Relaxed crystal structures

Li2Ca4Si4O13 (P-1), relaxed in r2SCAN:
{"group": "P-1", "cell": {"a": 7.168, "b": 8.214, "c": 10.451, "alpha": 70.82, "beta": 90.08, "gamma": 77.8}, "sites": [["Li", "2i", 0.1907, 0.076, 0.3886], ["Li", "2i", 0.2556, 0.0927, 0.9079], ["Ca", "2i", 0.0756, 0.7103, 0.9064], ["Ca", "2i", 0.0869, 0.6892, 0.5036], ["Ca", "2i", 0.43, 0.2918, 0.1083], ["Ca", "2i", 0.4313, 0.2964, 0.4962], ["Si", "2i", 0.0764, 0.5822, 0.2223], ["Si", "2i", 0.2613, 0.9259, 0.679], ["Si", "2i", 0.2833, 0.8839, 0.1953], ["Si", "2i", 0.3615, 0.4061, 0.7802], ["O", "2i", 0.0912, 0.8224, 0.6653], ["O", "2i", 0.1365, 0.4892, 0.3813], ["O", "2i", 0.1346, 0.4644, 0.1264], ["O", "2i", 0.1454, 0.7691, 0.1519], ["O", "2i", 0.1565, 0.3431, 0.7995], ["O", "2i", 0.2069, 0.1232, 0.5657], ["O", "2i", 0.227, 0.0884, 0.0989], ["O", "2i", 0.2674, 0.912, 0.8399], ["O", "2i", 0.2797, 0.8539, 0.3558], ["O", "2i", 0.3787, 0.5085, 0.8848], ["O", "2i", 0.3832, 0.4969, 0.622], ["O", "2i", 0.4793, 0.8306, 0.6603], ["O", "2i", 0.4984, 0.7964, 0.1583]]}

Li2Ca4Si4O13 (P-1), relaxed in r2SCAN:
{"group": "P-1", "cell": {"a": 11.871, "b": 5.68, "c": 5.112, "alpha": 62.26, "beta": 87.76, "gamma": 79.26}, "sites": [["Li", "2i", 0.6949, 0.2797, 0.3628], ["Ca", "2i", 0.1164, 0.3884, 0.7647], ["Ca", "2i", 0.4315, 0.3065, 0.3332], ["Si", "2i", 0.1185, 0.7794, 1.0342], ["Si", "2i", 0.3473, -0.0342, 0.0208], ["O", "1a", 0, 0, 0], ["O", "2i", 0.2139, -0.0854, 0.1203], ["O", "2i", 0.0926, 0.4946, 0.2828], ["O", "2i", 0.1527, -0.2306, 0.7358], ["O", "2i", 0.4038, 0.7311, 0.9338], ["O", "2i", 0.4092, 0.9155, 0.3253], ["O", "2i", 0.3296, 0.2765, 0.7563]]}
